Relaxed structures from a DFT study of CH2OH adsorbed on Si-terminated Mo3Si(110)

They can include metastable forms and reference structures, such as a clean host or a free molecule. Learned potentials proposed many of the starting structures, and made any amorphous part.

A slab (CH3Mo48OSi24), relaxed in rev-vdW-DF2 with the first 32 atoms held:
77
Lattice="11.9807 0 0 -3.9936 11.2955 0 0 0 22.5" pbc="T T F"
Si 5.99 0 6
Si 9.984 1.412 6
Si 1.997 2.824 6
Si 5.99 4.236 6
Si -1.997 5.648 6
Si 1.997 7.06 6
Si 5.99 8.472 6
Si -1.997 9.884 6
Mo 0.499 0.706 6.865
Mo 3.494 0.706 6.865
Mo -0.499 3.53 6.865
Mo 8.486 3.53 6.865
Mo 4.493 6.354 6.865
Mo 7.488 6.354 6.865
Mo 0.499 9.178 6.865
Mo 3.494 9.178 6.865
Mo 7.987 0.706 7.729
Mo 5.99 2.118 7.729
Mo 3.994 3.53 7.729
Mo 1.997 4.942 7.729
Mo 0 6.354 7.729
Mo -1.997 7.766 7.729
Mo 7.987 9.178 7.729
Mo 5.99 10.589 7.729
Mo 1.498 2.118 8.594
Mo 10.483 2.118 8.594
Mo 6.489 4.942 8.594
Mo 9.485 4.942 8.594
Mo 2.496 7.766 8.594
Mo 5.491 7.766 8.594
Mo -1.498 10.589 8.594
Mo 1.498 10.589 8.594
Si 0.007 0.01 9.436
Si 3.988 1.395 9.434
Si 7.996 2.835 9.434
Si -0.002 4.233 9.444
Si 4.002 5.662 9.439
Si 7.975 7.048 9.439
Si 0.001 8.478 9.442
Si 3.987 9.874 9.432
Mo 9.424 0.621 10.32
Mo 6.55 0.788 10.322
Mo 5.437 3.441 10.314
Mo 2.561 3.607 10.304
Mo 1.435 6.297 10.349
Mo -1.454 6.44 10.313
Mo -2.546 9.089 10.322
Mo 6.545 9.262 10.317
Mo 2.009 9.183 11.14
Mo 1.998 0.713 11.155
Mo -0.004 2.111 11.157
Mo 9.975 3.525 11.159
Mo 7.99 4.937 11.161
Mo 5.99 6.348 11.159
Mo 4.002 7.775 11.156
Mo 0.004 10.59 11.163
Mo 0.428 4.841 12.037
Mo 4.448 2.056 12.1
Mo 7.534 2.182 12.106
Mo 3.541 4.991 12.086
Mo 8.433 7.685 12.101
Mo -0.436 7.904 12.115
Mo 4.448 10.525 12.109
Mo 7.521 10.654 12.105
Si 6.036 0.059 12.693
Si 9.935 1.347 12.691
Si 2.04 2.893 12.682
Si 5.947 4.17 12.686
Si -1.93 5.728 12.693
Si 6.041 8.532 12.688
Si -2.074 9.837 12.676
Si 2.053 7.004 12.772
O 0.194 8.212 14.345
H 0.355 9.178 14.275
C 1.499 7.558 14.543
H 2.19 8.259 15.036
H 1.312 6.697 15.2

A slab (CH3Mo48OSi24), relaxed in rev-vdW-DF2 with the first 32 atoms held:
77
Lattice="11.9807 0 0 -3.9936 11.2955 0 0 0 22.5" pbc="T T F"
Si 5.99 0 6
Si 9.984 1.412 6
Si 1.997 2.824 6
Si 5.99 4.236 6
Si -1.997 5.648 6
Si 1.997 7.06 6
Si 5.99 8.472 6
Si -1.997 9.884 6
Mo 0.499 0.706 6.865
Mo 3.494 0.706 6.865
Mo -0.499 3.53 6.865
Mo 8.486 3.53 6.865
Mo 4.493 6.354 6.865
Mo 7.488 6.354 6.865
Mo 0.499 9.178 6.865
Mo 3.494 9.178 6.865
Mo 7.987 0.706 7.729
Mo 5.99 2.118 7.729
Mo 3.994 3.53 7.729
Mo 1.997 4.942 7.729
Mo 0 6.354 7.729
Mo -1.997 7.766 7.729
Mo 7.987 9.178 7.729
Mo 5.99 10.589 7.729
Mo 1.498 2.118 8.594
Mo 10.483 2.118 8.594
Mo 6.489 4.942 8.594
Mo 9.485 4.942 8.594
Mo 2.496 7.766 8.594
Mo 5.491 7.766 8.594
Mo -1.498 10.589 8.594
Mo 1.498 10.589 8.594
Si 0.007 0.011 9.436
Si 3.992 1.409 9.444
Si 7.993 2.827 9.443
Si -0.014 4.225 9.434
Si 4.004 5.661 9.439
Si 7.98 7.05 9.432
Si 0.007 8.484 9.434
Si 3.986 9.869 9.439
Mo 9.418 0.629 10.322
Mo 6.556 0.776 10.313
Mo 5.458 3.453 10.349
Mo 2.546 3.617 10.304
Mo 1.432 6.273 10.314
Mo -1.44 6.438 10.322
Mo -2.556 9.092 10.32
Mo 6.55 9.258 10.317
Mo 7.988 4.955 11.14
Mo 1.991 0.7 11.157
Mo 0.005 2.122 11.155
Mo 9.983 3.534 11.163
Mo 5.996 6.365 11.156
Mo 3.988 7.763 11.159
Mo 1.991 9.178 11.161
Mo -0.002 10.58 11.159
Mo 4.422 2.017 12.037
Mo 7.596 2.222 12.115
Mo 0.456 4.879 12.099
Mo 3.525 5.003 12.086
Mo 8.44 7.703 12.109
Mo -0.454 7.831 12.105
Mo 4.434 10.512 12.101
Mo 7.537 10.642 12.105
Si 6.043 0.09 12.693
Si 9.966 1.323 12.676
Si 2.047 2.888 12.682
Si -1.956 5.711 12.692
Si 1.95 6.997 12.686
Si 6.03 8.54 12.688
Si -2.041 9.816 12.691
Si 5.919 4.27 12.772
O 7.691 2.934 14.346
H 8.536 3.425 14.253
C 6.623 3.929 14.543
H 7.034 4.814 15.051
H 5.876 3.447 15.19

A slab (CH3Mo48OSi24), relaxed in rev-vdW-DF2 with the first 32 atoms held:
77
Lattice="11.9807 0 0 -3.9936 11.2955 0 0 0 22.5" pbc="T T F"
Si 5.99 0 6
Si 9.984 1.412 6
Si 1.997 2.824 6
Si 5.99 4.236 6
Si -1.997 5.648 6
Si 1.997 7.06 6
Si 5.99 8.472 6
Si -1.997 9.884 6
Mo 0.499 0.706 6.865
Mo 3.494 0.706 6.865
Mo -0.499 3.53 6.865
Mo 8.486 3.53 6.865
Mo 4.493 6.354 6.865
Mo 7.488 6.354 6.865
Mo 0.499 9.178 6.865
Mo 3.494 9.178 6.865
Mo 7.987 0.706 7.729
Mo 5.99 2.118 7.729
Mo 3.994 3.53 7.729
Mo 1.997 4.942 7.729
Mo 0 6.354 7.729
Mo -1.997 7.766 7.729
Mo 7.987 9.178 7.729
Mo 5.99 10.589 7.729
Mo 1.498 2.118 8.594
Mo 10.483 2.118 8.594
Mo 6.489 4.942 8.594
Mo 9.485 4.942 8.594
Mo 2.496 7.766 8.594
Mo 5.491 7.766 8.594
Mo -1.498 10.589 8.594
Mo 1.498 10.589 8.594
Si 0.007 0.012 9.432
Si 3.985 1.398 9.44
Si 7.994 2.834 9.436
Si 0 4.232 9.443
Si 3.999 5.649 9.436
Si 7.973 7.048 9.435
Si 0.012 8.485 9.441
Si 3.985 9.875 9.433
Mo 9.424 0.619 10.32
Mo 6.549 0.787 10.319
Mo 5.423 3.453 10.323
Mo 2.567 3.606 10.321
Mo -1.446 6.441 10.306
Mo -2.562 9.096 10.314
Mo 6.548 9.263 10.318
Mo 1.465 6.277 10.352
Mo 3.996 7.777 11.137
Mo 1.991 0.703 11.158
Mo -0.005 2.106 11.155
Mo 9.976 3.524 11.157
Mo 7.99 4.944 11.156
Mo 5.986 6.355 11.161
Mo 2.004 9.187 11.161
Mo -0.005 10.586 11.161
Mo 0.425 4.838 12.038
Mo 4.436 2.044 12.105
Mo 7.534 2.174 12.107
Mo 3.601 5.054 12.125
Mo 8.441 7.701 12.1
Mo -0.467 7.824 12.089
Mo 4.447 10.523 12.11
Mo 7.531 10.651 12.107
Si 6.03 0.069 12.689
Si 9.938 1.343 12.689
Si 2.038 2.896 12.69
Si 5.968 4.157 12.682
Si -1.948 5.711 12.684
Si 6.029 8.531 12.684
Si -2.044 9.819 12.685
Si 1.934 7.096 12.776
O 3.433 5.501 14.403
C 2.674 6.759 14.54
H 2.855 4.763 14.684
H 3.41 7.527 14.815
H 1.931 6.651 15.344

A slab (CH3Mo48OSi24), relaxed in rev-vdW-DF2 with the first 32 atoms held:
77
Lattice="11.9807 0 0 -3.9936 11.2955 0 0 0 22.5" pbc="T T F"
Si 5.99 0 6
Si 9.984 1.412 6
Si 1.997 2.824 6
Si 5.99 4.236 6
Si -1.997 5.648 6
Si 1.997 7.06 6
Si 5.99 8.472 6
Si -1.997 9.884 6
Mo 0.499 0.706 6.865
Mo 3.494 0.706 6.865
Mo -0.499 3.53 6.865
Mo 8.486 3.53 6.865
Mo 4.493 6.354 6.865
Mo 7.488 6.354 6.865
Mo 0.499 9.178 6.865
Mo 3.494 9.178 6.865
Mo 7.987 0.706 7.729
Mo 5.99 2.118 7.729
Mo 3.994 3.53 7.729
Mo 1.997 4.942 7.729
Mo 0 6.354 7.729
Mo -1.997 7.766 7.729
Mo 7.987 9.178 7.729
Mo 5.99 10.589 7.729
Mo 1.498 2.118 8.594
Mo 10.483 2.118 8.594
Mo 6.489 4.942 8.594
Mo 9.485 4.942 8.594
Mo 2.496 7.766 8.594
Mo 5.491 7.766 8.594
Mo -1.498 10.589 8.594
Mo 1.498 10.589 8.594
Si 0.006 0.016 9.435
Si 3.988 1.401 9.435
Si 7.995 2.837 9.437
Si -0.007 4.218 9.438
Si 4.004 5.66 9.437
Si 0.013 8.484 9.435
Si 3.979 9.871 9.438
Si 7.987 7.059 9.452
Mo 9.418 0.624 10.316
Mo 6.547 0.792 10.32
Mo 5.431 3.446 10.322
Mo 2.559 3.613 10.317
Mo 1.443 6.263 10.317
Mo -1.432 6.428 10.306
Mo -2.541 9.114 10.349
Mo 6.538 9.263 10.306
Mo 2.005 0.71 11.141
Mo 0.001 2.116 11.161
Mo 9.984 3.531 11.162
Mo 7.987 4.939 11.164
Mo 5.986 6.352 11.164
Mo 3.994 7.765 11.163
Mo 1.993 9.175 11.16
Mo -0.003 10.597 11.15
Mo 4.442 2.052 12.11
Mo 7.535 2.182 12.107
Mo 0.452 4.874 12.107
Mo 3.532 4.997 12.111
Mo 8.44 7.7 12.064
Mo -0.461 7.829 12.068
Mo 4.448 10.522 12.107
Mo 7.533 10.649 12.068
Si 6.041 0.061 12.686
Si 9.942 1.343 12.683
Si 2.035 2.879 12.688
Si 5.943 4.168 12.691
Si -1.952 5.721 12.687
Si 1.945 6.996 12.683
Si 6.044 8.538 12.687
Si -2.006 9.888 12.825
H 3.896 0.079 14.359
C -1.685 10.283 14.714
O 3.119 0.124 14.958
H -1.259 9.365 15.166
H -2.659 10.469 15.196

A slab (CH3Mo48OSi24), relaxed in rev-vdW-DF2 with the first 32 atoms held:
77
Lattice="11.9807 0 0 -3.9936 11.2955 0 0 0 22.5" pbc="T T F"
Si 5.99 0 6
Si 9.984 1.412 6
Si 1.997 2.824 6
Si 5.99 4.236 6
Si -1.997 5.648 6
Si 1.997 7.06 6
Si 5.99 8.472 6
Si -1.997 9.884 6
Mo 0.499 0.706 6.865
Mo 3.494 0.706 6.865
Mo -0.499 3.53 6.865
Mo 8.486 3.53 6.865
Mo 4.493 6.354 6.865
Mo 7.488 6.354 6.865
Mo 0.499 9.178 6.865
Mo 3.494 9.178 6.865
Mo 7.987 0.706 7.729
Mo 5.99 2.118 7.729
Mo 3.994 3.53 7.729
Mo 1.997 4.942 7.729
Mo 0 6.354 7.729
Mo -1.997 7.766 7.729
Mo 7.987 9.178 7.729
Mo 5.99 10.589 7.729
Mo 1.498 2.118 8.594
Mo 10.483 2.118 8.594
Mo 6.489 4.942 8.594
Mo 9.485 4.942 8.594
Mo 2.496 7.766 8.594
Mo 5.491 7.766 8.594
Mo -1.498 10.589 8.594
Mo 1.498 10.589 8.594
Si 0.014 0.012 9.438
Si 3.98 1.401 9.434
Si -0.011 4.224 9.437
Si 4 5.665 9.438
Si 7.979 7.046 9.437
Si 0.008 8.481 9.435
Si 3.986 9.867 9.435
Si 7.988 2.825 9.452
Mo 9.437 0.62 10.306
Mo 6.535 0.77 10.349
Mo 5.427 3.456 10.306
Mo 2.551 3.62 10.316
Mo 1.435 6.271 10.32
Mo -1.438 6.439 10.322
Mo -2.554 9.091 10.317
Mo 6.557 9.26 10.317
Mo -0.001 10.581 11.141
Mo 1.999 0.706 11.161
Mo -0.001 2.118 11.162
Mo 9.987 3.531 11.164
Mo 7.988 4.946 11.164
Mo 5.991 6.354 11.163
Mo 3.995 7.77 11.16
Mo 1.989 9.178 11.151
Mo 4.452 2.055 12.067
Mo 7.534 2.184 12.064
Mo 0.454 4.876 12.107
Mo 3.543 5.006 12.107
Mo 8.447 7.712 12.111
Mo -0.453 7.836 12.111
Mo 4.446 10.533 12.068
Mo 7.536 10.657 12.107
Si 9.93 1.345 12.687
Si 2.048 2.886 12.683
Si 5.946 4.163 12.687
Si -1.949 5.716 12.692
Si 1.956 6.991 12.685
Si 6.033 8.542 12.683
Si -2.036 9.829 12.688
Si 5.983 0.007 12.825
H 1.246 9.006 14.387
C 1.72 10.878 14.716
O 0.924 9.733 14.964
H 5.206 0.439 15.191
H 2.726 10.79 15.174
